Relaxed structures: Pnnm CuSe2(101) on Imm2 Cu2SnTe3(010)

2 cells of CuSe2(101) on 3 of Cu2SnTe3(010), with [010] along [001]; the film is strained by +4.4% and −2.5% in the plane and −1.0% along its normal. The learned potential PET-MAD placed the film on the substrate, for up to three pairs of terminations. DFT then relaxed up to 6 Å on each side of the interface, with the rest of the substrate held and the rest of the film rigid, and the same atoms of each slab alone.

The interface (28 Cu, 32 Se, 6 Sn and 18 Te atoms), relaxed in r2SCAN+rVV10:
84
Lattice="0 6.0386 0 -13.0481 0 0 0 0 38.4" pbc="T T F"
Te -10.884 4.525 7.458
Te -6.535 4.525 7.458
Te -2.185 4.525 7.458
Cu -8.708 5.583 8.166
Cu -4.359 5.583 8.166
Cu -0.009 5.583 8.166
Te -8.706 1.366 9.906
Te -4.356 1.366 9.906
Te -0.007 1.366 9.906
Sn -10.881 3.203 9.861
Sn -6.532 3.203 9.861
Sn -2.182 3.203 9.861
Cu -8.698 0.004 12.093
Cu -4.349 0.004 12.093
Cu 0 0.004 12.093
Te -10.873 4.703 12.213
Te -6.524 4.703 12.213
Te -2.175 4.703 12.213
Te -8.709 1.712 13.972
Te -4.331 1.71 13.981
Te -0.008 1.659 14.031
Cu -6.52 3.017 14.133
Cu -10.906 3.035 14.167
Cu -2.146 3.056 14.197
Sn -4.355 0.103 16.245
Sn -8.68 0.143 16.255
Te -6.527 4.29 16.356
Te -10.876 4.402 16.363
Te -2.154 4.369 16.436
Sn -13.043 0.283 16.464
Cu -6.548 2.536 18.203
Te -4.338 1.429 18.637
Te -8.761 1.452 18.643
Te -13.022 2.042 18.628
Cu -2.365 3.023 18.619
Cu -10.683 3.145 18.569
Se -9.9 3.981 20.687
Se -12.977 5.355 20.821
Se -2.873 3.86 20.859
Se -6.245 5.305 20.899
Cu -3.89 0 21.498
Cu -0.586 3.106 21.598
Cu -10.794 6.035 21.613
Cu -6.805 3.077 21.657
Se -1.431 0.772 21.926
Se -11.225 2.406 21.948
Se -4.461 2.381 21.909
Se -7.681 0.825 21.955
Se -7.242 3.84 23.917
Se -10.435 5.449 23.924
Se -3.935 5.416 23.934
Se -0.656 3.83 23.982
Cu -1.46 0.119 24.388
Cu -7.938 0.153 24.382
Cu -11.222 3.101 24.385
Cu -4.719 3.106 24.37
Se -12.011 0.795 24.974
Se -5.473 0.802 24.976
Se -8.768 2.423 24.983
Se -2.201 2.417 25.015
Se -11.375 3.83 26.832
Se -4.851 3.83 26.832
Se -8.11 5.429 26.837
Se -1.585 5.429 26.837
Cu -12.143 0.054 27.432
Cu -5.619 0.054 27.432
Cu -8.868 3.168 27.444
Cu -2.344 3.168 27.444
Se -9.66 0.843 27.829
Se -3.136 0.843 27.829
Se -12.92 2.376 27.834
Se -6.396 2.376 27.834
Se -12.307 5.401 29.948
Se -5.783 5.401 29.948
Se -9.044 3.857 29.953
Se -2.52 3.857 29.953
Cu -9.715 0.207 30.171
Cu -3.191 0.207 30.171
Cu -12.959 3.006 30.177
Cu -6.435 3.006 30.177
Se -7.33 0.848 30.94
Se -0.806 0.848 30.94
Se -10.594 2.37 30.938
Se -4.07 2.37 30.938

The strained slab of Pnnm CuSe2(101) alone (16 Cu and 32 Se atoms), relaxed in r2SCAN+rVV10:
48
Lattice="0 6.0386 0 -13.0481 0 0 0 0 24" pbc="T T F"
Se -9.521 3.884 6.979
Se -3.004 3.884 6.971
Se -12.789 5.399 6.977
Se -6.26 5.399 6.976
Cu -7.149 3.246 7.714
Cu -0.644 3.252 7.714
Cu -10.424 6.031 7.716
Cu -3.897 6.034 7.714
Se -7.81 0.846 7.971
Se -1.29 0.847 7.973
Se -11.071 2.398 7.974
Se -4.553 2.399 7.972
Se -7.17 3.857 10.077
Se -0.646 3.856 10.076
Se -10.43 5.427 10.077
Se -3.906 5.428 10.076
Cu -7.959 0.166 10.461
Cu -1.436 0.165 10.462
Cu -11.222 3.078 10.46
Cu -4.697 3.08 10.461
Se -12.008 0.802 11.075
Se -5.484 0.803 11.075
Se -8.744 2.443 11.081
Se -2.219 2.443 11.082
Se -11.407 3.843 12.931
Se -4.883 3.843 12.931
Se -8.142 5.442 12.936
Se -1.617 5.442 12.936
Cu -12.175 0.067 13.531
Cu -5.651 0.067 13.531
Cu -8.9 3.181 13.543
Cu -2.376 3.181 13.543
Se -9.692 0.856 13.928
Se -3.168 0.856 13.928
Se -12.952 2.389 13.933
Se -6.428 2.389 13.933
Se -12.339 5.414 16.047
Se -5.815 5.414 16.047
Se -9.076 3.87 16.052
Se -2.552 3.87 16.052
Cu -9.747 0.22 16.27
Cu -3.223 0.22 16.27
Cu -12.991 3.019 16.276
Cu -6.467 3.019 16.276
Se -7.362 0.861 17.039
Se -0.838 0.861 17.039
Se -10.626 2.383 17.037
Se -4.102 2.383 17.037
